Relaxed structures: amorphous SiO2/HfO2 with an oxide layer of 75% U and 25% Ac

Each slab has the added oxide between SiO2 below and HfO2 above. Learned potentials melted, quenched and relaxed it. DFT then relaxed only its middle, for up to 12 steps.

A slab (Ac2Hf24O117Si24U6), relaxed in r2SCAN:
173
Lattice="10.5 0 0 0 10.5 0 0 0 30" pbc="T T F"
O 3.78 10.468 5.015
O 1.109 0.936 5.094
O 9.047 0.356 5.304
O 6.567 9.819 5.274
O 8.426 7.992 5.432
Si 2.573 0.771 5.775
Si 8.095 9.594 5.806
Si 10.237 1.318 5.929
O 10.096 2.97 5.939
O 6.473 6.124 5.931
Si 5.128 10.182 5.939
O 3.135 2.263 6.113
O 8.878 5.301 6.178
Si 7.968 6.648 6.288
O 5.051 3.951 6.458
O 5.435 1.147 6.621
O 4.681 8.892 6.824
Si 4.541 2.48 6.909
Si 9.962 4.317 6.901
Si 5.628 5.337 7.082
O 0.673 5.413 7.181
O 2.347 10.496 7.21
O 8.275 9.634 7.419
O 10.433 0.871 7.484
O 2.32 7.533 7.599
O 4.578 6.407 7.689
Si 3.906 7.888 7.838
O 7.896 7.128 7.857
Si 0.96 6.769 8.075
O 10.276 7.886 8.062
Si 1.273 0.52 8.315
O 9.624 3.639 8.348
O 6.603 4.826 8.28
Si 8.754 8.41 8.371
O 4.354 2.448 8.516
O 1.853 1.887 8.977
O 4.117 8.166 9.438
Si 3.185 2.539 9.63
O 1.151 6.178 9.581
O 1.091 10.057 9.574
Si 9.212 3.762 9.892
Si 6.694 5.246 9.854
O 8.66 8.927 9.866
O 2.736 4.054 10.027
O 8.271 5.049 10.196
O 6.173 6.731 10.186
O 8.364 2.449 10.308
O 6.216 0.659 10.533
Si 1.426 4.884 10.505
O 0.144 3.886 10.627
O 5.795 4.225 10.781
Si 4.898 7.567 10.767
O 3.767 1.733 10.919
Si 7.484 1.421 11.181
Si 1.4 10.122 11.174
Si 9.101 9.325 11.358
O 5.47 8.925 11.515
O 2.918 9.658 11.485
O 8.559 0.317 11.709
O 0.186 9.198 11.716
O 1.2 1.056 11.939
U 4.719 0.202 12.025
O 1.585 5.431 12.029
O 4.202 6.824 12.009
O 6.612 2.27 12.33
Si 5.854 3.734 12.32
O 8.492 8.153 12.272
O 9.467 5.106 12.741
O 4.421 3.701 13.08
O 6.84 4.66 13.202
Si 1.776 1.394 13.431
O 6.335 10.495 13.438
O 3.339 0.869 13.502
O 1.929 3.03 13.627
U 0.479 5.171 13.735
O 2.003 7.667 13.775
Si 8.724 7.959 13.847
U 3.738 7.082 14.239
O 7.319 7.204 14.205
Si 3.322 3.69 14.287
O 9.963 7.067 14.428
O 4.43 8.936 14.492
O 0.808 0.887 14.59
O 2.582 5.158 14.566
O 8.902 9.361 14.624
O 8.678 1.799 14.793
U 7.363 5.37 15.023
O 5.157 5.989 15.05
U 7.212 0.204 15.193
O 9.896 4.345 15.181
O 3.837 3.114 15.654
Ac 0.847 9.059 15.684
O 5.37 0.804 15.816
O 7.118 3.835 16.128
U 9.998 2.091 16.224
O 3.086 7.807 16.32
O 6.47 8.946 16.379
Hf 4.427 9.454 16.636
O 2.849 0.259 16.73
O 7.637 6.308 16.718
O 8.094 0.517 16.777
O 1.029 2.842 16.824
O 0.215 0.314 17.268
Hf 4.383 1.992 17.257
O 0.82 7.653 17.655
Hf 6.88 7.837 18.042
O 8.914 2.698 18.061
O 4.754 8.072 18.183
O 4.957 0.136 18.276
O 5.757 2.943 18.314
Hf 7.584 4.276 18.284
Hf 1.787 0.618 18.54
O 9.243 5.334 18.488
Hf 2.676 7.293 18.497
O 8.721 8.498 18.557
O 3.078 2.159 18.727
O 3.686 5.578 18.89
O 6.553 6.001 18.994
Hf 10.104 6.913 19.129
O 2.615 9.309 19.235
O 0.636 1.927 19.48
O 1.394 6.326 19.742
O 6.562 8.765 19.837
Hf 4.633 9.421 19.969
O 7.4 0.884 20.146
Hf 9.209 2.22 20.123
O 7.44 3.54 20.13
Hf 5.886 2.166 20.274
Hf 5.083 5.736 20.275
Ac 1.846 3.896 20.361
Hf 8.377 9.411 20.471
O 4.314 7.507 20.795
O 9.708 0.336 20.85
O 4.574 0.675 20.872
O 4.596 3.875 20.856
O 9.975 3.868 20.878
O 9.447 7.708 20.855
O 0.686 2.258 22.494
O 5.939 2.258 22.5
O 0.689 5.754 22.492
O 5.938 5.76 22.5
O 0.688 9.255 22.494
O 5.942 9.255 22.498
O 3.413 2.261 22.696
O 8.659 2.259 22.687
O 3.412 5.762 22.694
O 8.661 5.762 22.687
O 3.411 9.263 22.696
O 8.663 9.259 22.688
Hf 4.527 0.511 22.987
Hf 9.776 0.511 22.976
Hf 4.528 4.012 22.985
Hf 9.776 4.01 22.974
Hf 4.525 7.513 22.986
Hf 9.777 7.51 22.975
Hf 1.94 2.26 24.08
Hf 7.193 2.258 24.082
Hf 1.939 5.758 24.08
Hf 7.195 5.76 24.081
Hf 1.938 9.259 24.081
Hf 7.195 9.257 24.082
O 0.647 0.509 24.449
O 0.646 4.01 24.448
O 0.646 7.51 24.449
O 3.087 0.511 24.511
O 5.901 0.509 24.456
O 8.342 0.509 24.503
O 3.088 4.01 24.508
O 5.9 4.012 24.457
O 8.341 4.01 24.5
O 3.086 7.51 24.509
O 5.899 7.515 24.456
O 8.343 7.508 24.505

A slab (Ac2Hf24O117Si24U6), relaxed in r2SCAN:
173
Lattice="10.5 0 0 0 10.5 0 0 0 30" pbc="T T F"
O 0.8 4.905 5.016
O 2.121 7.28 5
O 3.674 9.359 5.305
O 4.831 1.484 5.41
O 0.813 2.128 5.362
O 10.127 7.461 5.371
O 3.021 3.514 5.477
Si 0.868 6.426 5.584
O 6.137 9.443 5.641
Si 1.425 3.586 5.765
O 0.05 10.174 5.774
Si 4.831 10.38 5.884
Si 3.241 7.932 5.972
O 5.405 4.219 6.15
Si 4.372 2.923 6.165
O 4.287 6.705 6.157
Si 9.913 8.779 6.325
O 6.742 6.724 6.393
Si 0.687 0.964 6.511
Si 6.857 8.357 6.637
O 8.355 8.876 6.555
Si 5.452 5.758 6.763
O 1.055 6.288 7.202
O 2.126 0.716 7.254
O 1.073 3.748 7.34
O 2.691 8.242 7.489
O 4.603 10.493 7.476
O 10.264 1.556 7.735
O 4.023 2.496 7.709
O 0.096 8.623 7.787
Si 3.498 0.993 8.106
Si 1.317 7.613 8.092
O 6.269 8.581 8.123
O 5.309 5.519 8.37
Si 0.381 2.865 8.494
O 9.777 3.599 9.438
O 1.587 2.49 9.518
O 3.294 0.654 9.654
O 1.583 7.687 9.68
Si 6.234 8.379 9.753
Si 4.918 5.636 9.918
O 5.029 9.333 10.147
O 3.348 5.882 10.275
O 5.856 6.901 10.347
O 0.61 5.594 10.427
O 5.292 4.202 10.555
O 7.51 8.915 10.604
Si 4.399 0.15 10.721
Si 1.917 6.51 10.728
Si 10.212 4.33 10.833
O 5.401 1.419 10.913
Si 1.801 2.412 11.123
O 3.32 2.808 11.545
Si 4.983 2.903 11.471
O 0.726 3.452 11.739
O 8.844 4.693 11.672
O 1.272 1.002 11.777
O 9.624 9.751 11.887
Si 8.278 8.866 12.04
O 3.678 10.166 12.079
O 8.779 7.34 12.187
O 1.947 6.916 12.294
Si 10.398 0.493 12.582
O 9.247 1.658 12.585
O 6.098 3.139 12.656
Si 8.933 5.904 12.844
O 10.438 5.565 13.334
O 7.376 9.282 13.357
U 7.951 2.979 13.606
Si 1.22 6.479 13.702
U 3.066 0.301 13.916
O 4.045 1.917 13.882
O 7.814 5.567 13.923
O 0.603 0.009 13.954
O 7.138 1.161 14.436
O 0.4 7.734 14.373
Si 6.697 10.099 14.623
O 9.491 3.212 14.717
O 2.22 5.769 14.718
O 5.053 10.128 14.67
O 5.534 7.244 14.957
O 7.031 3.658 15.208
O 2.648 8.995 15.158
O 2.369 1.022 15.515
O 4.769 4.656 15.552
U 0.671 9.099 15.846
U 6.393 5.879 15.86
O 9.344 9.706 16.045
Ac 5.356 2.26 16.183
O 6.891 9.691 16.2
Hf 2.878 5.134 16.496
O 2.978 3.187 16.767
O 0.257 2.175 16.856
U 9.44 3.518 16.999
O 8.207 4.975 17.003
O 0.708 4.934 17.097
O 6.993 7.313 17.141
Ac 4.503 8.861 17.076
O 7.873 2.117 17.28
O 4.392 6.349 17.285
O 1.987 7.238 17.296
O 1.194 10.157 17.372
O 9.914 7.747 17.473
O 4.051 0.862 17.577
Hf 2.109 1.546 17.554
Hf 8.258 8.876 17.642
U 0.769 6.486 18.642
O 2.719 4.846 18.883
O 9.14 10.372 18.858
O 6.269 10.245 19.02
O 5.923 2.217 19.129
O 9.514 2.864 19.093
O 5.918 4.836 19.079
O 3.048 9.849 19.146
Hf 7.82 1.43 19.201
O 9.716 5.565 19.298
Hf 4.397 6.073 19.322
O 2.417 2.075 19.472
O 5.207 7.844 19.551
Hf 4.34 0.976 19.669
O 8.046 8.225 19.804
O 2.668 7.105 20.024
O 0.452 8.071 20.058
Hf 6.336 9.014 20.622
Hf 9.56 9.413 20.627
Hf 2.668 3.739 20.651
Hf 6.065 3.688 20.677
Hf 9.346 4.073 20.721
Hf 2.363 8.941 20.684
O 7.82 2.603 20.851
O 4.329 2.514 21.033
O 0.851 4.59 21.126
O 4.285 5.046 21.155
O 7.737 5.096 21.229
O 4.437 10.11 21.205
O 0.832 10.295 21.207
O 7.837 10.421 21.212
O 2.578 3.821 22.823
O 6.075 3.823 22.825
O 9.577 3.818 22.827
O 2.577 9.069 22.839
O 6.076 9.071 22.839
O 9.576 9.067 22.838
O 2.578 1.095 23.027
O 6.08 1.096 23.029
O 9.578 1.09 23.032
O 2.577 6.347 23.024
O 6.083 6.347 23.029
O 9.58 6.345 23.025
Hf 0.828 5.233 23.309
Hf 4.329 5.235 23.309
Hf 7.83 5.233 23.312
Hf 0.829 10.481 23.323
Hf 4.328 10.483 23.323
Hf 7.827 10.481 23.325
Hf 2.579 2.572 24.409
Hf 6.079 2.571 24.41
Hf 9.579 2.567 24.411
Hf 2.579 7.814 24.418
Hf 6.08 7.816 24.42
Hf 9.58 7.813 24.418
O 0.829 1.423 24.841
O 4.329 1.424 24.839
O 7.829 1.422 24.844
O 0.831 3.862 24.78
O 4.325 3.863 24.78
O 7.824 3.86 24.782
O 0.828 6.667 24.84
O 4.328 6.668 24.838
O 7.834 6.667 24.843
O 0.829 9.109 24.794
O 4.327 9.109 24.794
O 7.824 9.107 24.796

A slab (Ac2Hf24O117Si24U6), relaxed in r2SCAN:
173
Lattice="10.5 0 0 0 10.5 0 0 0 30" pbc="T T F"
O 8.537 1.519 5.027
O 7.318 6.586 5.129
O 7.627 9.33 5.063
O 8.149 4.062 5.302
O 9.685 7.836 5.259
O 0.241 3.421 5.37
O 1.026 5.926 5.533
Si 9.214 2.897 5.686
O 5.529 4.662 5.674
Si 8.112 7.9 5.694
Si 7.677 0.293 5.758
O 2.837 4.144 5.921
Si 7.079 5.138 5.864
Si 0.442 7.311 6.112
O 6.146 0.677 6.191
Si 1.261 4.443 6.171
O 1.574 8.473 6.378
Si 4.309 4.074 6.6
O 4.557 2.524 6.912
O 8.451 0.153 7.176
O 9.367 2.627 7.284
O 7.882 7.853 7.314
Si 5.653 1.527 7.511
O 7.405 5.312 7.455
O 10.353 6.924 7.563
O 3.285 7.091 7.676
O 0.984 4.418 7.791
Si 2.449 8.462 7.761
Si 8.473 1.536 8.044
O 4.376 4.827 8.034
O 7.002 2.208 8.114
O 3.362 9.729 8.109
Si 7.291 6.694 8.304
O 5.745 7.101 8.452
Si 4.351 6.326 8.61
O 5.188 0.712 8.809
O 1.491 8.399 9.048
Si 0.162 7.49 9.067
Si 3.823 0.123 9.408
O 9.082 0.919 9.405
Si 0.798 4.561 9.405
O 9.583 8.598 9.579
O 7.933 6.364 9.709
O 2.864 1.365 9.812
O 0.537 6.119 9.859
O 10.002 3.808 10.043
O 2.077 3.856 10.138
O 3.707 6.296 10.075
Si 9.323 10.058 10.268
O 4.114 9.793 10.763
Si 2.606 2.531 10.919
Si 7.399 6.014 11.207
O 7.998 9.837 11.168
O 0.041 10.455 11.254
O 5.815 5.996 11.429
Si 9.366 3.797 11.538
O 7.902 4.513 11.52
Si 4.228 6.272 11.592
O 3.922 2.794 11.863
O 1.481 1.996 11.983
O 9.314 2.248 12.025
O 8.002 7.279 11.991
Si 4.448 9.185 12.226
Si 0.05 1.206 12.3
O 3.86 7.686 12.253
Si 7.614 8.81 12.35
O 3.516 5.208 12.544
O 6.026 9.037 12.498
O 10.124 4.642 12.702
Si 4.04 3.811 13.2
O 3.809 9.865 13.53
O 8.449 9.042 13.716
O 0.18 0.736 13.802
O 5.519 4.109 13.848
O 7.67 6.093 14.22
O 3.119 3.258 14.373
Ac 2.355 1.102 14.555
Hf 9.592 4.897 14.564
O 4.679 6.618 15.063
O 0.375 3.518 15.294
O 10.222 6.609 15.3
O 6.339 8.787 15.309
U 6.348 5.359 15.412
O 8.022 3.934 15.507
U 4.218 8.494 15.576
U 8.287 8.414 15.719
O 2.243 7.956 16.118
O 3.81 10.225 16.154
O 8.356 10.263 16.269
O 7.524 6.855 16.651
Ac 7.883 2.002 16.924
O 2.18 5.148 16.974
Hf 0.842 6.889 16.951
O 5.559 4.726 17.087
O 5.398 1.652 17.154
O 2.622 1.878 17.199
U 1.179 3.489 17.187
O 9.939 8.336 17.38
O 10.343 1.967 17.501
O 10.204 4.973 17.547
O 4.873 8.24 17.478
U 4.192 1.367 18.557
O 3.28 3.584 18.953
O 3.238 10.049 18.95
O 0.822 6.871 19.125
O 8.606 10.478 19.128
O 8.587 3.222 19.153
U 4.713 5.052 19.231
O 3.494 6.687 19.164
O 5.762 10.364 19.23
O 5.79 3.294 19.26
O 5.995 6.684 19.266
O 0.706 3.363 19.41
O 8.779 6.798 19.354
Hf 4.684 8.544 19.408
Hf 9.82 8.657 19.436
O 0.62 10.324 19.358
Hf 9.936 1.53 19.645
Hf 9.796 5.065 19.606
O 3.159 1.538 20.466
Hf 2.031 10.223 20.741
Hf 7.211 10.391 20.734
Hf 7.223 3.221 20.794
Hf 2.132 3.339 20.826
Hf 2.053 6.808 20.758
Hf 7.344 6.838 20.794
O 3.194 8.517 20.922
O 8.39 8.662 20.918
O 3.228 5.041 20.994
O 8.366 4.983 21.04
O 8.482 1.569 21.082
O 5.913 8.537 21.144
O 5.861 5.019 21.16
O 0.663 5.123 21.205
O 0.653 8.505 21.18
O 0.746 1.571 21.258
O 5.968 1.577 21.271
O 1.814 3.299 22.891
O 7.061 3.304 22.871
O 1.812 6.804 22.894
O 7.059 6.808 22.873
O 1.813 10.306 22.893
O 7.059 10.315 22.869
O 4.532 3.306 23.075
O 9.786 3.301 23.079
O 4.53 6.808 23.071
O 9.787 6.805 23.081
O 4.53 10.307 23.073
O 9.786 10.304 23.077
Hf 0.404 1.553 23.373
Hf 5.649 1.557 23.354
Hf 0.401 5.053 23.376
Hf 5.648 5.057 23.354
Hf 0.402 8.555 23.376
Hf 5.647 8.559 23.352
Hf 3.068 3.304 24.473
Hf 8.309 3.302 24.46
Hf 3.069 6.805 24.474
Hf 8.31 6.806 24.46
Hf 3.068 10.305 24.474
Hf 8.31 10.306 24.458
O 7.017 1.562 24.83
O 7.016 5.059 24.827
O 7.017 8.564 24.823
O 1.773 1.557 24.851
O 4.218 1.554 24.891
O 9.459 1.552 24.892
O 1.772 5.054 24.85
O 4.216 5.057 24.889
O 9.456 5.052 24.891
O 1.773 8.556 24.851
O 4.217 8.555 24.89
O 9.457 8.556 24.893

A slab (Ac2Hf24O117Si24U6), relaxed in r2SCAN:
173
Lattice="10.5 0 0 0 10.5 0 0 0 30" pbc="T T F"
O 0.289 7.352 5.148
O 8.168 8.371 5.146
O 7.539 0.433 5.306
O 5.524 9.154 5.278
O 8.546 5.795 5.356
O 2.95 8.216 5.353
O 7.878 3.098 5.682
Si 9.219 7.242 5.681
Si 7.068 9.426 5.748
O 3.415 0.221 6.008
Si 4.06 9.236 6.007
O 9.895 1.526 6.075
O 10.325 4.081 6.053
Si 1.636 7.568 6.074
Si 8.265 1.59 6.183
O 1.94 2.366 6.201
Si 8.732 4.411 6.174
Si 0.412 2.685 6.618
O 2.099 6.208 6.847
Si 2.875 1.327 7.052
O 9.375 7.399 7.298
O 1.203 8.597 7.264
O 7.112 9.356 7.38
O 4.313 8.902 7.559
O 4.19 2.051 7.698
O 8.316 4.594 7.718
O 7.849 1.303 7.762
O 9.588 9.929 8.012
Si 10.303 8.498 8.062
O 1.874 0.763 8.242
O 0.317 2.795 8.247
O 5.764 4.244 8.247
O 3.12 4.274 8.272
Si 2.657 5.803 8.322
Si 8.041 10.284 8.348
Si 4.426 3.384 8.601
O 3.954 6.67 8.777
Si 7.295 4.222 8.942
Si 4.273 8.236 9.007
Si 0.858 1.647 9.221
O 1.481 5.983 9.434
O 10.499 8.151 9.598
O 7.618 2.787 9.718
O 5.622 8.479 9.84
O 3.068 8.9 9.854
O 7.643 10.127 9.878
O 9.95 1.252 10.018
O 4.546 2.916 10.139
O 7.623 5.265 10.18
O 1.8 2.152 10.423
Si 0.643 6.936 10.436
Si 8.884 2.318 10.647
Si 6.344 9.626 10.739
O 5.383 0.453 10.827
O 9.615 3.708 11.015
O 9.928 6.237 11.185
Si 4.838 1.884 11.332
Si 8.812 5.099 11.318
Si 2.545 8.891 11.371
O 1.555 7.627 11.58
O 1.752 10.275 11.594
Si 2.006 1.368 11.818
O 8.356 1.714 12.101
O 6.809 9.079 12.151
O 3.532 1.64 12.253
O 5.898 2.613 12.323
O 3.762 8.712 12.418
O 0.956 1.821 12.936
O 3.114 5.04 12.882
O 8.324 5.109 12.866
Si 7.162 2.086 13.12
Si 3.861 8.188 13.948
O 0.297 4.294 14.007
O 6.854 0.801 14.121
O 4.886 6.954 14.218
O 2.442 7.397 14.312
Ac 7.225 8.543 14.318
Hf 0.275 0.81 14.45
O 7.498 3.109 14.389
O 9.382 7.063 14.419
O 9.621 9.664 14.464
U 3.201 5.308 14.648
O 1.687 9.856 14.566
U 9.318 4.885 14.839
O 4.298 9.417 14.899
O 4.016 3.624 15.109
U 0.45 8.141 15.29
O 9.366 1.811 15.598
O 0.79 6.118 15.901
U 7.19 1.741 16.029
O 7.945 5.332 16.043
O 1.353 1.235 16.095
Hf 3.051 10.37 16.226
O 4.368 1.427 16.515
O 7.302 10.346 16.513
O 3.128 5.259 16.758
O 6.636 7.767 16.824
O 1.897 8.697 16.799
O 6.128 3.51 17.014
O 10.098 4.101 17.028
O 9.915 8.45 16.952
Hf 3.983 3.199 17.283
Hf 0.054 2.12 17.462
O 4.429 9.411 17.591
O 8.177 2.308 17.698
Hf 1.225 5.233 17.721
O 1.918 3.142 17.762
U 6.436 9.032 18.15
O 10.012 0.281 18.322
U 7.587 4.447 18.28
O 2.272 0.245 18.411
Hf 0.741 9.095 18.504
O 0.737 6.97 18.831
O 6.119 5.688 18.852
O 9.001 5.579 18.969
O 5.995 0.284 19.096
O 4.448 2.678 19.197
O 2.367 5.053 19.41
O 10.316 2.507 19.49
O 7.579 7.99 19.537
Hf 3.757 9.979 19.5
O 5.06 8.393 19.848
O 7.06 3.37 19.918
O 2.367 8.617 19.904
O 9.954 8.985 20.158
Hf 9.618 0.746 20.293
Ac 2.175 2.712 20.395
Hf 5.975 1.788 20.521
Hf 2.305 6.701 20.514
Hf 9.407 7.068 20.454
Hf 5.977 6.786 20.581
O 4.183 0.754 21.035
O 7.694 0.789 21.037
O 0.839 0.665 21.134
O 4.18 6.019 21.1
O 0.553 6.025 21.171
O 7.753 6.045 21.169
O 5.936 1.948 22.735
O 9.439 1.946 22.735
O 2.439 1.951 22.736
O 2.432 7.2 22.73
O 5.938 7.197 22.732
O 9.441 7.197 22.732
O 2.437 4.673 22.926
O 5.939 4.671 22.926
O 9.438 4.668 22.922
O 2.439 9.925 22.927
O 5.938 9.921 22.924
O 9.438 9.921 22.923
Hf 0.689 0.541 23.218
Hf 4.189 0.542 23.218
Hf 7.689 0.539 23.217
Hf 0.687 5.791 23.214
Hf 4.188 5.789 23.214
Hf 7.69 5.788 23.215
Hf 2.438 3.206 24.319
Hf 5.938 3.204 24.317
Hf 9.438 3.204 24.317
Hf 2.437 8.454 24.315
Hf 5.938 8.454 24.314
Hf 9.438 8.453 24.315
O 0.688 1.913 24.69
O 4.189 1.914 24.691
O 7.688 1.912 24.686
O 0.686 4.355 24.744
O 4.187 4.356 24.744
O 7.689 4.355 24.745
O 0.687 7.162 24.688
O 4.184 7.164 24.682
O 7.69 7.162 24.684
O 0.687 9.604 24.744
O 4.188 9.604 24.744
O 7.687 9.603 24.743

A slab (Ac2Hf24O117Si24U6), relaxed in r2SCAN:
173
Lattice="10.5 0 0 0 10.5 0 0 0 31" pbc="T T F"
O 8.62 4.161 5.439
O 5.714 4.137 5.631
O 0.747 5.16 5.597
O 2.702 7.331 5.724
O 5.277 7.773 5.91
O 7.341 6.293 6.048
O 3.892 2.138 6.059
Si 7.195 4.681 6.109
O 3.81 9.864 6.236
Si 10.064 4.243 6.258
O 3.202 4.806 6.347
Si 2.022 5.938 6.313
Si 4.367 3.67 6.481
Si 3.845 8.242 6.478
O 0.061 2.708 6.607
O 7.486 8.92 6.696
Si 6.628 7.547 6.764
O 9.301 0.423 6.877
Si 3.911 0.792 7.017
Si 8.727 9.537 7.528
O 7.202 4.192 7.647
O 9.757 8.275 7.61
Si 9.943 1.676 7.732
O 9.688 4.899 7.71
O 1.394 6.51 7.696
O 2.667 0.768 8.027
O 5.21 1.019 8.012
O 4.679 3.568 8.071
O 3.847 7.892 8.082
O 6.277 7.185 8.331
Si 0.535 7.675 8.416
Si 8.517 4.153 8.567
O 8.979 2.593 8.683
O 1.433 8.998 8.66
O 0.371 0.977 8.863
Si 5.148 2.332 8.999
O 8.257 10.079 8.978
Si 1.675 0.043 9.064
Si 4.896 7.31 9.189
O 6.586 2.485 9.741
O 10.382 7.014 9.714
O 4.381 5.824 9.764
O 8.231 4.567 10.083
O 4.168 2.902 10.23
O 2.261 0.279 10.543
O 4.944 8.321 10.458
Si 8.332 9.802 10.593
Si 4.478 4.458 10.732
Si 7.18 3.562 10.84
O 9.912 10.008 10.96
Si 0.26 6.753 11.238
O 7.893 8.316 11.187
O 5.985 4.522 11.308
O 1.369 5.614 11.36
O 7.5 0.361 11.467
O 0.957 8.114 11.822
Si 4.409 8.348 11.995
Si 2.583 0.368 12.12
O 7.833 2.841 12.103
O 3.567 4.57 12.063
O 9.444 6.406 12.088
O 3.416 7.132 12.244
Si 0.1 9.407 12.294
Si 2.578 5.778 12.412
O 3.681 9.717 12.391
Si 8.483 7.618 12.57
Si 7.717 1.354 12.752
O 3.226 1.634 12.84
O 1.149 0.001 12.896
O 5.601 8.306 13.083
O 9.415 8.807 13.221
O 6.264 1.203 13.552
O 8.95 1.093 13.708
O 7.595 7.016 13.777
O 2.076 5.603 13.931
U 4.545 1.288 14.61
O 4.893 3.258 14.587
O 10.011 3.917 14.837
U 6.134 7.885 15.017
O 4.533 6.142 15.127
Ac 0.282 1.395 15.161
O 2.322 3.087 15.233
O 3.011 0.533 15.268
U 3.354 4.646 15.314
O 0.3 9.376 15.443
O 5.315 9.704 15.382
O 7.84 9.106 15.769
O 9.657 6.679 15.859
U 9.875 4.775 16.478
U 9.632 8.701 16.74
O 6.155 7.469 16.889
O 5.911 1.731 16.968
O 4.208 3.925 17.14
O 7.604 4.723 17.133
O 1.646 4.845 17.13
O 9.874 2.847 17.205
O 9.878 0.27 17.448
O 3.62 9.332 17.424
O 0.949 8.17 17.802
O 2.439 1.464 17.931
Hf 6.145 3.453 17.922
Ac 6.148 10.006 17.865
O 9.852 5.713 18.325
O 8.362 8.077 18.255
Hf 2.602 3.434 18.39
Hf 7.695 6.145 18.637
U 2.386 9.966 18.625
Hf 9.492 1.705 18.914
O 5.794 5.339 18.893
Hf 1.216 6.589 19.026
O 7.764 2.935 19.172
O 8.021 0.222 19.408
O 2.776 5.34 19.407
O 0.838 3.03 19.499
O 4.434 3.182 19.627
O 4.394 10.214 19.761
O 2.45 8.185 19.852
O 0.898 10.365 19.853
O 7.993 5.437 20.372
Hf 4.55 5.334 20.456
O 0.295 7.07 20.66
O 4.965 7.184 20.765
O 9.293 1.877 21.003
Hf 7.99 3.629 21.23
Hf 4.45 8.95 21.319
Hf 7.922 0.308 21.353
Hf 0.842 8.805 21.381
O 2.691 1.785 21.49
O 6.527 1.836 21.48
Hf 1.188 3.134 21.483
Hf 4.567 2.453 21.563
O 5.86 4.305 21.748
O 2.83 4.35 21.818
O 9.836 4.198 21.92
O 6.233 9.711 21.876
O 9.634 9.742 21.9
O 2.648 9.519 21.993
O 0.945 3.143 23.537
O 4.443 3.148 23.534
O 7.952 3.143 23.537
O 0.948 8.392 23.544
O 4.447 8.396 23.542
O 7.956 8.391 23.545
O 0.944 0.42 23.74
O 4.445 0.422 23.734
O 7.948 0.418 23.738
O 0.946 5.67 23.738
O 4.448 5.674 23.73
O 7.949 5.671 23.734
Hf 2.697 4.56 24.018
Hf 6.197 4.561 24.017
Hf 9.697 4.558 24.022
Hf 2.694 9.808 24.027
Hf 6.196 9.809 24.026
Hf 9.697 9.806 24.031
Hf 0.945 1.897 25.125
Hf 4.444 1.898 25.119
Hf 7.946 1.895 25.123
Hf 0.948 7.143 25.129
Hf 4.449 7.144 25.124
Hf 7.95 7.142 25.128
O 2.696 0.752 25.549
O 6.194 0.751 25.547
O 2.694 3.193 25.493
O 6.194 3.191 25.489
O 9.695 3.191 25.498
O 2.701 5.997 25.546
O 6.198 5.998 25.545
O 2.696 8.44 25.501
O 6.199 8.44 25.498
O 9.7 8.438 25.507
O 9.694 0.75 25.553
O 9.697 5.996 25.55
